Relaxed structures: P-4m2 HgCdTe2(001) [zincblende (100)] on R-3m AgInO2(01-12)

2 cells of HgCdTe2(001) on 2 of AgInO2(01-12), with [110] along [2-1-10]; the film is strained by +1.0% and +0.5% in the plane and −1.1% along its normal. The learned potential PET-MAD placed the film on the substrate, for up to three pairs of terminations. DFT then relaxed up to 6 Å on each side of the interface, with the rest of the substrate held and the rest of the film rigid, and the same atoms of each slab alone.

The interface (18 Ag, 8 Cd, 8 Hg, 18 In, 36 O and 16 Te atoms), relaxed in r2SCAN+rVV10:
104
Lattice="6.5509 0 0 0 6.5816 0 0 0 61.44" pbc="T T F"
O 3.275 2.051 6.574
O 6.55 2.051 6.574
In 1.637 3.17 7.213
In 4.913 3.17 7.213
Ag 0.001 0.081 7.266
Ag 3.276 0.081 7.266
O 0 4.594 7.676
O 3.275 4.594 7.676
O 1.638 2.88 9.345
O 4.913 2.88 9.345
In 0 4.196 9.847
In 3.276 4.196 9.847
Ag 1.64 0.893 9.932
Ag 4.916 0.893 9.932
O 1.638 5.473 10.463
O 4.913 5.473 10.463
O 0 3.678 11.976
O 3.276 3.678 11.976
Ag 0 1.691 12.572
Ag 3.276 1.691 12.572
In 1.638 4.982 12.572
In 4.913 4.982 12.572
O 0 6.286 13.168
O 3.276 6.286 13.168
O 1.638 4.493 14.693
O 4.913 4.493 14.693
Ag 1.638 2.506 15.289
Ag 4.913 2.506 15.289
In 0 5.797 15.289
In 3.276 5.797 15.289
O 1.638 0.519 15.885
O 4.913 0.519 15.885
O 0 5.309 17.41
O 3.276 5.309 17.41
In 1.638 0.031 18.006
In 4.913 0.031 18.006
Ag 0 3.321 18.006
Ag 3.276 3.321 18.006
O 0 1.334 18.602
O 3.276 1.334 18.602
O 1.638 6.123 20.127
O 4.913 6.123 20.127
In 0 0.846 20.723
In 3.276 0.846 20.723
Ag 1.638 4.136 20.723
Ag 4.913 4.136 20.723
O 1.638 2.15 21.319
O 4.913 2.15 21.319
O 0 0.357 22.844
O 3.276 0.357 22.844
In 1.638 1.661 23.44
In 4.913 1.661 23.44
Ag 0 4.952 23.44
Ag 3.276 4.952 23.44
O 0 2.964 24.036
O 3.276 2.964 24.036
O 1.643 1.165 25.56
O 4.907 1.179 25.559
Ag 1.629 5.75 26.137
Ag 4.917 5.762 26.084
In 0.007 2.456 26.155
In 3.267 2.475 26.156
O 1.632 3.762 26.739
O 4.917 3.775 26.664
O 6.539 2.005 28.303
O 3.288 2.053 28.326
Ag 3.298 6.572 28.66
In 4.93 3.415 28.77
Ag 6.519 6.532 28.754
In 1.614 3.371 28.883
O 3.289 4.602 29.36
O 6.526 4.561 29.436
Hg 3.357 4.966 31.742
Te 5.221 0.28 31.912
Te 1.543 3.012 32.045
Cd 0.082 5.008 33.553
Cd 3.457 1.623 33.684
Te 5.051 3.352 35.244
Te 1.754 6.573 35.243
Hg 0.122 1.665 36.859
Hg 3.398 4.956 36.859
Te 5.036 0.02 38.487
Te 1.76 3.311 38.487
Cd 3.398 1.665 40.102
Cd 0.122 4.956 40.102
Te 1.76 0.02 41.716
Te 5.036 3.311 41.716
Hg 0.122 1.665 43.345
Hg 3.398 4.956 43.345
Te 5.036 0.02 44.973
Te 1.76 3.311 44.973
Cd 3.398 1.665 46.588
Cd 0.122 4.956 46.588
Te 1.76 0.02 48.202
Te 5.036 3.311 48.202
Hg 0.122 1.665 49.831
Hg 3.398 4.956 49.831
Te 5.047 0.023 51.46
Te 1.756 3.3 51.459
Cd 3.4 1.66 53.074
Cd 0.13 4.956 53.077
Te 4.815 3.529 54.754
Te 1.985 6.379 54.764
Hg 0.12 1.661 54.863

The strained slab of P-4m2 HgCdTe2(001) [zincblende (100)] alone (8 Cd, 8 Hg and 16 Te atoms), relaxed in r2SCAN+rVV10:
32
Lattice="6.5509 0 0 0 6.5816 0 0 0 38.4" pbc="T T F"
Hg 3.397 4.958 7.679
Te 5.255 0.24 7.796
Te 1.538 3.094 7.795
Cd 3.394 1.666 9.469
Cd 0.119 4.956 9.473
Te 1.772 0.006 11.099
Te 5.026 3.315 11.099
Hg 0.124 1.659 12.718
Hg 3.399 4.95 12.718
Te 5.037 0.014 14.347
Te 1.762 3.305 14.347
Cd 3.399 1.659 15.961
Cd 0.124 4.95 15.961
Te 1.762 0.014 17.576
Te 5.037 3.305 17.576
Hg 0.124 1.659 19.204
Hg 3.399 4.95 19.204
Te 5.037 0.014 20.833
Te 1.762 3.305 20.833
Cd 3.399 1.659 22.448
Cd 0.124 4.95 22.448
Te 1.762 0.014 24.062
Te 5.037 3.305 24.062
Hg 0.124 1.659 25.691
Hg 3.399 4.95 25.691
Te 5.048 0.017 27.32
Te 1.757 3.294 27.319
Cd 3.401 1.654 28.933
Cd 0.131 4.95 28.937
Te 4.816 3.523 30.613
Te 1.986 6.373 30.624
Hg 0.121 1.655 30.722
